Relaxed structures from a DFT study of one Cu atom on free-standing pristine monolayer 1H-WSe2, at 4% biaxial tension

They can include metastable forms and reference structures, such as a clean host or a free molecule. Learned potentials proposed many of the starting structures, and made any amorphous part.

A slab (CuSe54W27, net moment 1 μB), relaxed in r2SCAN+rVV10:
82
Lattice="15.4402 8.9144 0 -15.4402 8.9144 0 0 0 17" pbc="T T F"
Se 3.437 3.964 6.349
Se 6.868 3.967 6.348
Se -8.577 6.933 6.341
Se -5.148 6.933 6.34
Se -1.716 6.925 6.347
Se 1.715 6.934 6.34
Se 5.145 6.935 6.34
Se -10.289 9.909 6.347
Se -6.863 9.904 6.341
Se -3.43 9.898 6.348
Se -0.004 9.9 6.348
Se 3.429 9.905 6.341
Se 6.857 9.911 6.348
Se 5.138 12.88 6.347
Se 8.571 12.878 6.348
Se -1.716 0.99 6.404
Se 1.725 0.996 6.357
Se -3.439 3.959 6.355
Se 0.006 3.96 6.352
Se -12.009 6.941 6.356
Se 8.574 6.94 6.353
Se 12.007 6.933 6.403
Se 10.282 9.91 6.356
Se -5.143 12.872 6.355
Se -1.717 12.865 6.359
Se 1.709 12.871 6.354
Se -0.002 15.847 6.403
W 0.035 1.998 7.988
W 3.441 1.986 7.975
W -1.715 4.948 7.971
W -8.583 4.956 7.964
W -5.156 4.962 7.966
W 1.721 4.961 7.965
W 5.151 4.959 7.964
W 8.579 4.956 7.971
W -13.697 7.948 7.988
W -10.282 7.926 7.965
W -6.862 7.924 7.96
W -3.435 7.917 7.963
W 0.001 7.92 7.964
W 3.43 7.924 7.96
W 6.85 7.927 7.966
W 10.259 7.947 7.988
W 13.724 7.923 8.006
W -8.573 10.896 7.964
W -5.152 10.884 7.966
W -1.717 10.884 7.976
W 1.717 10.885 7.966
W 5.14 10.897 7.963
W 8.568 10.901 7.975
W 11.972 10.909 7.987
W -3.428 13.828 7.988
W -0.005 13.828 7.99
W 3.427 13.866 7.972
Se 1.741 1.007 9.608
Se -1.715 1.1 9.623
Se -6.873 3.974 9.586
Se -3.448 3.986 9.591
Se 0.015 3.987 9.593
Se 3.44 3.973 9.585
Se 6.862 3.963 9.584
Se -11.98 6.935 9.591
Se -8.571 6.935 9.583
Se -5.152 6.938 9.584
Se -1.716 6.932 9.583
Se 1.719 6.939 9.583
Se 5.139 6.936 9.584
Se 8.546 6.936 9.593
Se 11.912 6.879 9.623
Se -10.279 9.907 9.587
Se -6.865 9.899 9.583
Se -3.438 9.89 9.587
Se 0.003 9.891 9.587
Se 3.432 9.899 9.583
Se 6.847 9.909 9.586
Se 10.267 9.918 9.609
Se -5.161 12.849 9.592
Se -1.717 12.846 9.609
Se 1.728 12.85 9.594
Se 5.145 12.876 9.584
Se 0.094 15.793 9.626
Cu 13.722 7.924 10.66

A slab (CuSe54W27, net moment 1 μB), relaxed in r2SCAN+rVV10:
82
Lattice="15.4402 8.9144 0 -15.4402 8.9144 0 0 0 17" pbc="T T F"
Se -0.001 3.948 6.33
Se -6.876 3.969 6.306
Se -3.447 3.968 6.31
Se 3.443 3.968 6.311
Se 6.873 3.968 6.305
Se -12.022 6.94 6.327
Se -8.588 6.94 6.309
Se -5.155 6.937 6.302
Se -1.719 6.922 6.31
Se 1.716 6.922 6.308
Se 5.152 6.936 6.302
Se 8.586 6.941 6.309
Se 12.02 6.94 6.329
Se -10.282 9.913 6.311
Se -6.857 9.909 6.301
Se -3.431 9.897 6.303
Se 0 9.891 6.306
Se 3.429 9.897 6.302
Se 6.854 9.909 6.302
Se 10.279 9.915 6.309
Se -5.137 12.88 6.307
Se -1.716 12.862 6.311
Se 1.713 12.861 6.312
Se 5.135 12.881 6.309
Se -1.728 0.997 6.366
Se 1.724 0.995 6.364
Se 0 15.837 6.364
W -3.482 2.009 7.94
W 3.475 2.007 7.94
W -1.726 4.947 7.936
W -8.588 4.957 7.926
W -5.162 4.963 7.926
W 1.721 4.951 7.936
W 5.16 4.962 7.926
W 8.587 4.956 7.924
W -10.295 7.93 7.936
W -6.866 7.93 7.923
W -3.437 7.92 7.923
W 0 7.914 7.926
W 3.434 7.92 7.923
W 6.862 7.929 7.922
W 10.292 7.935 7.935
W -8.562 10.901 7.926
W -5.143 10.895 7.922
W -1.717 10.878 7.926
W 1.717 10.878 7.927
W 5.139 10.894 7.923
W 8.561 10.902 7.926
W -0.002 13.815 7.94
W -3.428 13.861 7.935
W 3.425 13.864 7.936
W 0 1.997 7.968
W -13.709 7.914 7.968
W 13.711 7.915 7.967
Se -6.878 3.97 9.545
Se 6.876 3.969 9.544
Se -8.576 6.937 9.546
Se -5.156 6.942 9.544
Se -1.722 6.934 9.545
Se 1.72 6.934 9.547
Se 5.154 6.94 9.543
Se 8.574 6.937 9.544
Se -6.853 9.908 9.543
Se -3.435 9.895 9.543
Se 0 9.889 9.545
Se 3.433 9.894 9.544
Se 6.85 9.907 9.543
Se -5.146 12.872 9.546
Se 5.144 12.872 9.546
Se -1.777 1.025 9.583
Se 1.774 1.023 9.586
Se -3.458 3.988 9.555
Se -0.001 3.983 9.566
Se 3.455 3.988 9.552
Se -11.991 6.923 9.568
Se 11.99 6.923 9.565
Se -10.259 9.913 9.552
Se 10.256 9.914 9.555
Se -1.728 12.842 9.553
Se 1.725 12.842 9.552
Se 0.001 15.781 9.586
Cu -0.004 0.002 10.699

A slab (CuSe54W27, net moment 1 μB), relaxed in r2SCAN+rVV10:
82
Lattice="15.4402 8.9144 0 -15.4402 8.9144 0 0 0 17" pbc="T T F"
Se -3.444 3.947 6.31
Se -8.589 6.914 6.308
Se -5.16 6.916 6.305
Se -1.731 6.915 6.31
Se 1.715 6.895 6.331
Se 5.158 6.915 6.312
Se 8.589 6.915 6.305
Se -10.307 9.888 6.328
Se -6.872 9.887 6.308
Se -3.439 9.884 6.302
Se -0.003 9.869 6.309
Se 3.432 9.869 6.308
Se 6.868 9.883 6.302
Se 10.301 9.888 6.309
Se 13.736 9.888 6.33
Se -1.716 12.845 6.302
Se 1.715 12.839 6.305
Se 5.145 12.845 6.301
Se -8.567 12.861 6.312
Se -5.142 12.856 6.301
Se 8.57 12.856 6.302
Se -3.422 15.827 6.308
Se 0 15.81 6.312
Se 3.429 15.809 6.312
Se -0.011 3.944 6.367
Se 3.44 3.942 6.365
Se -13.725 9.87 6.365
W -5.163 4.935 7.926
W -1.765 4.957 7.941
W 5.19 4.954 7.941
W -10.3 7.897 7.936
W -6.871 7.904 7.925
W -3.446 7.91 7.926
W -0.011 7.895 7.936
W 3.437 7.899 7.936
W 6.875 7.909 7.926
W 10.302 7.904 7.925
W -8.579 10.877 7.936
W -5.15 10.877 7.922
W -1.721 10.867 7.922
W 1.716 10.861 7.925
W 5.149 10.867 7.922
W 8.578 10.877 7.922
W 12.008 10.882 7.936
W -6.847 13.849 7.926
W -3.427 13.842 7.922
W -0.002 13.826 7.926
W 3.433 13.825 7.926
W 6.855 13.842 7.922
W -1.712 16.809 7.936
W 1.714 16.763 7.941
W -0.014 1.948 7.969
W 1.716 4.944 7.969
W -11.994 10.862 7.969
Se -8.58 6.905 9.545
Se -5.162 6.917 9.545
Se 8.591 6.916 9.545
Se -6.86 9.884 9.545
Se -3.44 9.889 9.543
Se -0.006 9.881 9.545
Se 3.435 9.882 9.546
Se 6.869 9.888 9.543
Se 10.289 9.885 9.545
Se -1.719 12.842 9.543
Se 1.715 12.836 9.544
Se 5.149 12.842 9.543
Se -5.137 12.855 9.543
Se 8.566 12.855 9.543
Se -3.431 15.819 9.546
Se -3.468 3.947 9.555
Se -0.061 3.972 9.586
Se 3.489 3.969 9.588
Se -1.742 6.936 9.555
Se 1.715 6.931 9.566
Se 5.17 6.936 9.553
Se -13.724 9.814 9.588
Se -10.275 9.87 9.569
Se 13.705 9.87 9.566
Se -8.544 12.86 9.552
Se -0.012 15.789 9.553
Se 3.441 15.789 9.552
Cu 1.711 2.949 10.699

A slab (CuSe54W27, net moment 1 μB), relaxed in r2SCAN+rVV10:
82
Lattice="15.4402 8.9144 0 -15.4402 8.9144 0 0 0 17" pbc="T T F"
Se 1.729 0.997 6.308
Se -6.87 3.965 6.301
Se -3.434 3.951 6.306
Se 0.001 3.951 6.308
Se 3.437 3.966 6.301
Se 6.87 3.969 6.307
Se -11.998 6.943 6.308
Se -8.572 6.937 6.301
Se -5.147 6.926 6.3
Se -1.718 6.92 6.304
Se 1.714 6.926 6.301
Se 5.14 6.938 6.3
Se 8.565 6.942 6.31
Se -10.283 9.912 6.304
Se -6.854 9.909 6.307
Se -3.431 9.89 6.31
Se -0.002 9.891 6.31
Se 3.42 9.908 6.306
Se 6.849 9.911 6.304
Se 10.28 9.911 6.31
Se 13.723 9.892 6.327
Se -5.136 12.883 6.324
Se 1.703 12.883 6.327
Se 5.137 12.884 6.308
Se 11.998 6.938 6.361
Se -1.718 12.865 6.361
Se 0.01 15.854 6.362
W 0.008 1.976 7.934
W 3.443 1.991 7.925
W -5.151 4.949 7.921
W -1.718 4.942 7.924
W 1.718 4.949 7.921
W -8.58 4.958 7.921
W 5.148 4.958 7.921
W 8.577 4.958 7.933
W -10.279 7.93 7.925
W -6.857 7.923 7.921
W -3.435 7.907 7.925
W 0 7.907 7.925
W 3.425 7.923 7.921
W 6.845 7.93 7.925
W 10.248 7.95 7.938
W -13.677 7.952 7.938
W -1.717 10.844 7.938
W -8.571 10.9 7.923
W -5.143 10.893 7.933
W 1.71 10.89 7.934
W 5.136 10.899 7.924
W 8.563 10.904 7.925
W 12.001 10.894 7.934
W 3.431 13.877 7.934
W 13.722 7.94 7.964
W -3.449 13.857 7.964
W 0.012 13.858 7.964
Se -6.871 3.969 9.541
Se -3.437 3.963 9.545
Se 0.004 3.962 9.543
Se 3.437 3.97 9.542
Se 6.858 3.965 9.544
Se -8.568 6.936 9.542
Se -5.151 6.923 9.542
Se -1.718 6.918 9.543
Se 1.717 6.923 9.541
Se 5.135 6.936 9.542
Se -10.281 9.913 9.543
Se -6.862 9.901 9.544
Se 3.428 9.9 9.545
Se 6.847 9.912 9.543
Se 5.148 12.881 9.543
Se -1.717 1.011 9.563
Se 1.74 1.016 9.553
Se -11.975 6.943 9.552
Se 8.542 6.941 9.55
Se 11.951 6.964 9.584
Se -3.443 9.871 9.55
Se 0.01 9.872 9.551
Se 10.269 9.931 9.551
Se -1.719 12.811 9.583
Se -5.166 12.866 9.565
Se 1.732 12.866 9.563
Se 0.057 15.882 9.581
Cu -1.714 14.859 10.7

A slab (CuSe54W27, net moment 1 μB), relaxed in r2SCAN+rVV10:
82
Lattice="15.4402 8.9144 0 -15.4402 8.9144 0 0 0 17" pbc="T T F"
Se -1.721 1.042 6.802
Se 1.704 0.986 6.808
Se -6.861 3.965 6.772
Se -3.434 3.978 6.787
Se -0.001 3.967 6.792
Se 3.427 3.961 6.769
Se 6.857 3.959 6.787
Se -8.581 6.931 6.769
Se -5.15 6.939 6.77
Se -1.715 6.942 6.781
Se 1.719 6.934 6.772
Se 5.15 6.928 6.77
Se 8.583 6.93 6.813
Se -10.301 9.901 6.777
Se -6.868 9.903 6.787
Se -3.432 9.912 6.813
Se 0.014 9.908 6.813
Se 3.443 9.895 6.787
Se 6.87 9.902 6.781
Se 10.303 9.916 6.813
Se 1.757 12.846 6.802
Se -5.183 12.857 6.801
Se 5.15 12.874 6.792
Se 3.421 15.841 6.808
Se -1.722 12.888 6.971
Se -3.425 15.838 6.97
Se -0.039 15.826 6.999
W -3.422 2.028 8.437
W -0.01 2.005 8.437
W 3.433 1.994 8.403
W -8.566 4.956 8.396
W -5.154 4.968 8.396
W -1.72 4.971 8.405
W 1.724 4.962 8.396
W 5.136 4.952 8.394
W -10.282 7.92 8.403
W -6.869 7.915 8.394
W -3.443 7.913 8.405
W 0.012 7.912 8.406
W 3.44 7.911 8.396
W 6.847 7.921 8.405
W -8.593 10.887 8.401
W -5.177 10.893 8.433
W 1.76 10.881 8.437
W 5.161 10.883 8.405
W 8.573 10.913 8.407
W -6.881 13.842 8.433
W 3.447 13.847 8.437
W -13.669 7.957 8.456
W 10.238 7.964 8.457
W 13.687 8.143 8.549
W -1.709 10.828 8.458
W 0.171 13.726 8.55
W -3.607 13.767 8.553
Cu -1.711 14.86 9.682
Se 1.743 1.04 10.05
Se 6.821 3.948 10.028
Se -6.863 3.978 10.022
Se -3.444 4.015 10.034
Se 0.009 4.004 10.028
Se 3.43 3.971 10.02
Se -11.953 6.933 10.05
Se -8.571 6.929 10.021
Se -5.16 6.934 10.021
Se -1.716 6.938 10.025
Se 1.728 6.926 10.021
Se 5.139 6.923 10.021
Se 8.519 6.932 10.046
Se -10.297 9.903 10.022
Se -6.895 9.878 10.027
Se -3.462 9.855 10.046
Se 0.04 9.852 10.049
Se 3.47 9.868 10.034
Se 6.866 9.904 10.025
Se 10.268 9.967 10.049
Se 5.187 12.864 10.028
Se -1.721 1.155 10.138
Se -5.281 12.799 10.133
Se 1.855 12.79 10.139
Se 11.797 7.041 10.23
Se -1.73 12.641 10.231
Se 0.199 15.962 10.23

A slab (CuSe54W27, net moment 1 μB), relaxed in r2SCAN+rVV10:
82
Lattice="15.4402 8.9144 0 -15.4402 8.9144 0 0 0 17" pbc="T T F"
Se -6.856 3.958 6.777
Se -3.422 3.958 6.808
Se 0.003 4.013 6.802
Se 3.419 3.973 6.812
Se 6.853 3.959 6.78
Se -11.975 6.913 6.8
Se -8.575 6.93 6.786
Se -5.145 6.933 6.769
Se -1.716 6.939 6.792
Se 1.716 6.949 6.786
Se 5.143 6.936 6.771
Se 8.573 6.931 6.792
Se -10.301 9.901 6.811
Se -6.867 9.9 6.769
Se -3.436 9.906 6.771
Se -0.003 9.913 6.78
Se 3.433 9.91 6.769
Se 6.863 9.902 6.769
Se 10.302 9.898 6.808
Se -5.161 12.867 6.786
Se -1.732 12.88 6.813
Se 1.715 12.883 6.812
Se 5.151 12.874 6.785
Se -3.474 15.819 6.802
Se -1.679 0.969 6.999
Se -13.735 9.894 6.971
Se 0.003 15.86 6.97
W -8.564 4.944 8.401
W -5.15 4.965 8.403
W -1.708 4.977 8.437
W 1.703 4.999 8.437
W 5.149 4.969 8.405
W -10.277 7.899 8.432
W -6.853 7.924 8.393
W -3.442 7.933 8.395
W 0.002 7.943 8.404
W 3.436 7.939 8.395
W 6.849 7.927 8.395
W 10.276 7.904 8.437
W -8.564 10.892 8.404
W -5.158 10.882 8.395
W -1.729 10.884 8.405
W 1.725 10.884 8.404
W 5.151 10.886 8.393
W 8.564 10.891 8.403
W -6.878 13.854 8.404
W -3.478 13.853 8.436
W 3.461 13.864 8.432
W -3.489 2.014 8.457
W 3.483 2.021 8.456
W 0.034 2.2 8.55
W -0.009 13.801 8.456
W -1.888 16.698 8.55
W 1.889 16.736 8.552
Cu -0.007 0.004 9.682
Se -6.861 3.96 10.022
Se -3.461 4.012 10.05
Se 3.454 4.024 10.048
Se 6.857 3.96 10.024
Se -8.539 6.919 10.026
Se -5.148 6.944 10.02
Se 5.145 6.948 10.021
Se 8.536 6.921 10.027
Se -1.727 6.976 10.027
Se 1.727 6.987 10.033
Se -10.237 9.903 10.044
Se -6.857 9.894 10.02
Se -3.446 9.898 10.021
Se -0.002 9.91 10.024
Se 3.442 9.904 10.02
Se 6.852 9.9 10.02
Se 10.235 9.904 10.05
Se -5.188 12.839 10.033
Se -1.758 12.824 10.048
Se 1.745 12.827 10.044
Se 5.178 12.848 10.027
Se 0.003 4.127 10.139
Se -11.875 6.855 10.132
Se -3.572 15.762 10.138
Se -1.918 1.107 10.231
Se -13.514 10.011 10.23
Se 0.013 15.611 10.229
